Relaxed structures from a DFT study of the aqueous cleavage of the Ge-H bond of GeH(GeH3)2-H (a cluster model of germanium) by HF with acetic acid; 3 further explicit waters, its parts already together

They can include metastable forms and fragments. Learned potentials proposed many of the starting structures.

The reactants' complex (2 C, 1 F, 3 Ge, 19 H and 5 O atoms, singlet), relaxed in B3LYP-D4 in a continuum of water:
30
pbc="F F F"
Ge 2.97 -0.926 -0.478
Ge 0.777 -1.042 -1.539
Ge -0.611 -2.763 -0.514
H 0.08 0.328 -1.457
F -1.336 3.702 -0.919
C 0.426 -0.678 3.194
C 0.119 0.303 2.102
O 1.122 1.108 1.819
O -0.964 0.338 1.518
O 1.084 2.734 -0.208
O -2.818 0.058 -2.359
O -2.446 1.721 -0.256
H 2.897 -1.388 0.99
H 3.533 0.511 -0.507
H 3.97 -1.845 -1.214
H 0.955 -1.369 -3.04
H -0.428 -2.787 1.015
H -2.11 -2.541 -0.814
H -0.222 -4.153 -1.063
H -1.858 2.807 -0.637
H 0.888 -0.164 4.049
H 1.159 -1.405 2.808
H -0.483 -1.207 3.506
H 0.959 1.725 1.029
H 1.351 2.18 -0.958
H 0.23 3.138 -0.486
H -2.809 -0.846 -2.004
H -2.023 0.102 -2.915
H -2.576 1.109 -1.031
H -1.837 1.249 0.368

The products' complex (2 C, 1 F, 3 Ge, 19 H and 5 O atoms, singlet), relaxed in B3LYP-D4 in a continuum of water:
30
pbc="F F F"
Ge 0.571 -2.523 -0.064
Ge 2.139 -0.658 -0.024
Ge 1.687 1.605 0.752
H -0.974 3.527 -2.432
F 2.135 -0.28 -1.912
C -2.521 0.442 -2.585
C -1.135 0.301 -2.035
O -0.859 0.318 -0.839
O -0.201 0.144 -2.96
O -0.227 -0.623 3.442
O -2.135 0.1 1.585
O 2.213 -1.213 2.406
H 1.32 -3.814 0.329
H 0.009 -2.694 -1.488
H -0.587 -2.312 0.922
H 3.624 -1.071 0.036
H 2.892 2.097 1.584
H 1.508 2.542 -0.459
H 0.431 1.665 1.634
H 0.7 0.011 -2.539
H -2.546 1.261 -3.32
H -2.792 -0.485 -3.115
H -3.237 0.633 -1.777
H 2.855 -0.653 2.868
H -0.9 -0.367 2.762
H -0.6 -1.404 3.879
H -2.502 0.967 1.811
H -1.75 0.214 0.686
H -0.448 3.257 -1.952
H 1.331 -0.986 2.805
